Relaxed crystal structures

Ca2CoRu3B4 (P-4m2), relaxed in r2SCAN:
{"group": "P-4m2", "cell": {"a": 3.896, "c": 9.779}, "sites": [["Ca", "2g", 0, 0.5, 0.2459], ["Co", "1a", 0, 0, 0], ["Ru", "1b", 0.5, 0.5, 0], ["Ru", "1c", 0.5, 0.5, 0.5], ["Ru", "1d", 0, 0, 0.5], ["B", "2g", 0, 0.5, 0.5694], ["B", "2g", 0, 0.5, 0.9364]]}

CaCoRh2B2 (Cmmm), relaxed in r2SCAN:
{"group": "Cmmm", "cell": {"a": 5.511, "b": 9.176, "c": 2.894}, "sites": [["Ca", "2a", 0, 0, 0], ["Co", "2c", 0.5, 0, 0.5], ["Rh", "4f", 0.25, 0.25, 0.5], ["B", "4i", 0, 0.3445, 0]]}

CaFeRh2B2 (Cmmm), relaxed in PBE:
{"group": "Cmmm", "cell": {"a": 5.556, "b": 9.351, "c": 2.89}, "sites": [["Ca", "2a", 0, 0, 0], ["Fe", "2c", 0.5, 0, 0.5], ["Rh", "4f", 0.25, 0.25, 0.5], ["B", "4i", 0, 0.3438, 0]]}

CaCoIr2B2 (Cmmm), relaxed in r2SCAN:
{"group": "Cmmm", "cell": {"a": 5.552, "b": 9.194, "c": 2.915}, "sites": [["Ca", "2a", 0, 0, 0], ["Co", "2c", 0.5, 0, 0.5], ["Ir", "4f", 0.25, 0.25, 0.5], ["B", "4i", 0, 0.3436, 0]]}

CaCoRu2B2 (Cmmm), relaxed in PBE:
{"group": "Cmmm", "cell": {"a": 5.584, "b": 9.194, "c": 2.919}, "sites": [["Ca", "2a", 0, 0, 0], ["Co", "2c", 0.5, 0, 0.5], ["Ru", "4f", 0.25, 0.25, 0.5], ["B", "4i", 0, 0.3385, 0]]}

CaRh2BeB2 (Cmmm), relaxed in PBE:
{"group": "Cmmm", "cell": {"a": 5.457, "b": 7.89, "c": 3.271}, "sites": [["Ca", "2a", 0, 0, 0], ["Be", "2c", 0.5, 0, 0.5], ["Rh", "4f", 0.25, 0.25, 0.5], ["B", "4i", 0, 0.3735, 0]]}

CaNiRu2B2 (Imma), relaxed in r2SCAN:
{"group": "Imma", "cell": {"a": 5.494, "b": 5.75, "c": 9.459}, "sites": [["Ca", "4a", 0, 0, 0], ["Ni", "4c", 0.25, 0.25, 0.25], ["Ru", "4d", 0.25, 0.25, 0.75], ["Ru", "4e", 0, 0.25, 0.4937], ["B", "8h", 0, 0.0075, 0.3293]]}

Ca2Ni3Ru3B4 (Imm2), relaxed in r2SCAN:
{"group": "Imm2", "cell": {"a": 5.541, "b": 5.668, "c": 9.231}, "sites": [["Ca", "4d", 0, 0.2489, 0], ["Ni", "4c", 0.2428, 0, 0.2561], ["Ru", "4c", 0.2513, 0, 0.7486], ["Ni", "2a", 0, 0, 0.4994], ["Ru", "2b", 0, 0.5, 0.511], ["B", "4d", 0, 0.2414, 0.338], ["B", "4d", 0, 0.2572, 0.6808]]}

Ca2Co3Ru3B4 (Imm2), relaxed in r2SCAN:
{"group": "Imm2", "cell": {"a": 5.38, "b": 5.698, "c": 9.325}, "sites": [["Ca", "4d", 0, 0.2489, 0], ["Co", "4c", 0.2454, 0, 0.261], ["Ru", "4c", 0.2603, 0, 0.7506], ["Co", "2a", 0, 0, 0.511], ["Ru", "2b", 0, 0.5, 0.516], ["B", "4d", 0, 0.2305, 0.3506], ["B", "4d", 0, 0.2563, 0.6847]]}

Ca2Ni3Os3B4 (Imm2), relaxed in PBE:
{"group": "Imm2", "cell": {"a": 5.587, "b": 5.745, "c": 9.35}, "sites": [["Ca", "4d", 0, 0.2498, 0], ["Ni", "4c", 0.2402, 0, 0.2533], ["Os", "4c", 0.2495, 0, 0.7503], ["Ni", "2a", 0, 0, 0.4988], ["Os", "2b", 0, 0.5, 0.5098], ["B", "4d", 0, 0.2411, 0.3372], ["B", "4d", 0, 0.2588, 0.6798]]}

Ca2Ni3Ru3B4 (Cmmm), relaxed in r2SCAN:
{"group": "Cmmm", "cell": {"a": 5.558, "b": 9.178, "c": 5.684}, "sites": [["Ca", "4k", 0, 0, 0.2504], ["Ru", "2b", 0.5, 0, 0], ["Ni", "4e", 0.25, 0.25, 0], ["Ni", "2c", 0.5, 0, 0.5], ["Ru", "4f", 0.25, 0.25, 0.5], ["B", "8n", 0, 0.3284, 0.2456]]}

CaNiRu2B2 (Cmmm), relaxed in r2SCAN:
{"group": "Cmmm", "cell": {"a": 5.635, "b": 8.947, "c": 2.948}, "sites": [["Ca", "2a", 0, 0, 0], ["Ni", "2c", 0.5, 0, 0.5], ["Ru", "4f", 0.25, 0.25, 0.5], ["B", "4i", 0, 0.3289, 0]]}
